Relaxed surfaces of La6IrO12 (R-3)

Miller indices refer to the conventional cell with roughly a = 10.3 Å, c = 10.0 Å. A slab's termination, or an adsorbate's site, needn't be the most stable one. Unless it was free, the lattice is the bulk crystal's, which may come from another functional.

A (0001) slab (8 Ir, 48 La and 96 O atoms), relaxed in r2SCAN:
152
Lattice="10.3079 0 0 0 17.8539 0 0 0 27.6693" pbc="T T F"
O 1.15 4.737 8.004
O 8.682 5.563 8.003
O 0.476 7.554 8.003
O 6.304 13.664 8.004
O 3.528 14.49 8.003
O 5.63 16.481 8.003
O 2.059 0.325 8.241
O 8.997 1.623 8.24
O 4.405 6.981 8.24
O 7.213 9.252 8.241
O 3.843 10.55 8.24
O 9.559 15.908 8.24
La 0.836 2.257 8.712
La 6.69 7.075 8.711
La 2.781 8.523 8.711
La 5.99 11.184 8.712
La 1.536 16.002 8.711
La 7.935 17.45 8.711
Ir 0 5.952 8.921
Ir 5.154 14.879 8.921
La 4.26 0.564 9.108
La 7.689 3.408 9.109
La 3.511 4.956 9.109
La 9.414 9.491 9.108
La 2.535 12.335 9.109
La 8.665 13.883 9.109
O 6.465 1.3 9.506
O 3.047 2.678 9.506
O 5.949 4.95 9.507
O 1.311 10.227 9.506
O 8.201 11.605 9.506
O 0.795 13.877 9.507
O 9.833 4.308 10.02
O 1.66 6.363 10.02
O 9.121 7.185 10.019
O 4.679 13.235 10.02
O 6.814 15.29 10.02
O 3.967 16.112 10.019
O 0.523 1.577 11.117
O 6.257 7.686 11.116
O 3.527 8.592 11.116
O 5.677 10.504 11.117
O 1.103 16.613 11.116
O 8.681 17.519 11.116
O 4.339 0.935 11.445
O 7.328 3.291 11.445
O 3.793 4.702 11.445
O 9.493 9.862 11.445
O 2.174 12.218 11.445
O 8.947 13.629 11.445
La 6.693 1.115 11.974
La 2.773 2.573 11.974
La 5.995 5.24 11.974
La 1.539 10.042 11.974
La 7.927 11.5 11.974
La 0.841 14.167 11.974
Ir 0 0 12.179
Ir 5.154 8.927 12.179
La 9.51 3.659 12.361
La 2.384 6.407 12.361
La 8.722 7.789 12.361
La 4.356 12.586 12.361
La 7.538 15.334 12.361
La 3.568 16.716 12.361
O 1.396 4.253 12.889
O 8.139 5.591 12.889
O 0.773 8.01 12.889
O 6.55 13.18 12.889
O 2.985 14.518 12.889
O 5.927 16.937 12.889
O 1.599 0.368 13.233
O 9.19 1.201 13.232
O 4.673 7.359 13.233
O 6.753 9.295 13.233
O 4.036 10.128 13.232
O 9.827 16.286 13.233
O 6.272 1.775 14.437
O 3.555 2.608 14.436
O 5.635 4.544 14.437
O 1.118 10.702 14.437
O 8.709 11.535 14.436
O 0.481 13.471 14.437
O 9.535 3.893 14.781
O 2.169 6.311 14.781
O 8.912 7.65 14.781
O 4.381 12.82 14.781
O 7.323 15.238 14.781
O 3.758 16.577 14.781
La 1.586 4.114 15.308
La 7.924 5.496 15.308
La 0.798 8.244 15.308
La 6.74 13.041 15.308
La 2.77 14.423 15.308
La 5.952 17.171 15.308
Ir 5.154 2.975 15.491
Ir 0 11.902 15.491
La 2.381 0.403 15.695
La 8.768 1.861 15.696
La 4.313 6.663 15.695
La 7.535 9.33 15.695
La 3.614 10.788 15.696
La 9.467 15.59 15.695
O 0.815 2.041 16.225
O 6.514 7.201 16.224
O 2.98 8.611 16.224
O 5.969 10.968 16.225
O 1.361 16.128 16.224
O 8.134 17.538 16.224
O 4.631 1.398 16.553
O 6.781 3.31 16.554
O 4.051 4.216 16.553
O 9.784 10.325 16.553
O 1.627 12.237 16.554
O 9.205 13.143 16.553
O 8.647 5.54 17.65
O 0.475 7.595 17.65
O 3.494 14.466 17.65
O 5.629 16.522 17.65
O 1.187 4.718 17.65
O 6.341 13.645 17.65
O 2.107 0.297 18.163
O 8.997 1.675 18.163
O 4.359 6.953 18.163
O 7.261 9.224 18.163
O 3.843 10.602 18.163
O 9.513 15.88 18.163
La 0.894 2.412 18.561
La 6.796 6.947 18.561
La 2.619 8.494 18.561
La 6.048 11.339 18.561
La 1.642 15.873 18.561
La 7.773 17.421 18.561
Ir 0 5.951 18.749
Ir 5.154 14.878 18.749
La 4.318 0.718 18.958
La 7.527 3.379 18.958
La 3.618 4.828 18.958
La 9.472 9.645 18.958
La 2.373 12.306 18.958
La 8.772 13.755 18.958
O 6.465 1.353 19.429
O 3.095 2.65 19.429
O 5.903 4.922 19.429
O 1.311 10.28 19.429
O 8.249 11.577 19.429
O 0.749 13.849 19.429
O 9.832 4.349 19.666
O 1.626 6.339 19.666
O 9.158 7.165 19.666
O 4.678 13.275 19.666
O 6.78 15.266 19.666
O 4.004 16.092 19.666

A (21-31) slab (4 Ir, 24 La and 48 O atoms), relaxed in r2SCAN:
76
Lattice="6.8093 0 0 2.9783 13.9973 0 0 0 27.8092" pbc="T T F"
O 6.742 8.134 8.129
O 3.239 9.989 8.204
O 6.479 12.27 8.227
O 3.187 6.184 8.408
O 0.567 0.412 8.734
La 7.705 10.214 8.764
O 2.871 1.833 8.862
La 4.547 8.13 8.865
La 7.73 13.968 8.981
La 4.282 11.837 9.1
La 4.161 4.288 9.159
La 7.897 6.515 9.308
Ir 1.096 2.075 9.42
O 5.997 2.499 9.511
O 1.59 3.935 9.729
O 5.663 6.005 9.82
O 8.76 12.077 9.855
O 5.552 10.005 10.019
O 8.571 8.559 10.546
O 4.405 0.148 11.232
O 1.113 1.748 11.25
O 4.206 4.178 11.426
O 4.218 12.183 11.507
O 1.422 6.265 11.871
O 3.857 7.731 12.035
La 5.438 2.133 12.076
La 5.663 6.015 12.206
La 8.746 12.286 12.233
La 5.127 10.113 12.319
La 2.075 3.892 12.377
Ir 2 8.101 12.386
La 5.328 13.918 12.579
O 6.881 8.368 12.778
O 2.526 9.899 12.869
O 6.611 3.902 13.074
O 6.598 11.971 13.088
O 3.391 2.006 13.25
O 6.626 0.396 13.504
O 2.17 7.67 14.308
O 5.405 6.06 14.562
O 2.186 4.164 14.737
O 5.176 10.092 14.723
O 9.248 12.164 14.943
O 4.893 13.695 15.034
La 6.447 8.145 15.232
La 6.722 4.174 15.434
Ir 9.774 13.962 15.426
La 6.647 11.95 15.493
La 3.134 2.051 15.605
La 3.028 9.777 15.578
La 3.358 5.932 15.735
O 4.939 0.334 15.778
O 0.565 1.801 15.941
O 7.556 9.88 16.305
O 4.59 3.888 16.386
O 7.683 6.318 16.562
O 4.391 7.918 16.58
O 3.204 13.504 17.265
O 6.222 12.058 17.792
O 3.133 2.061 17.992
O 3.015 9.986 17.957
O 7.206 4.131 18.084
O 2.799 5.567 18.301
Ir 7.7 5.991 18.392
La 0.9 1.551 18.504
La 4.635 3.778 18.653
La 7.492 10.226 18.711
La 4.045 8.095 18.831
O 5.926 6.233 18.95
La 7.228 13.933 18.946
La 4.07 11.849 19.047
O 8.23 7.654 19.078
O 5.609 1.882 19.404
O 5.296 9.793 19.584
O 8.536 12.074 19.608
O 5.033 13.929 19.683
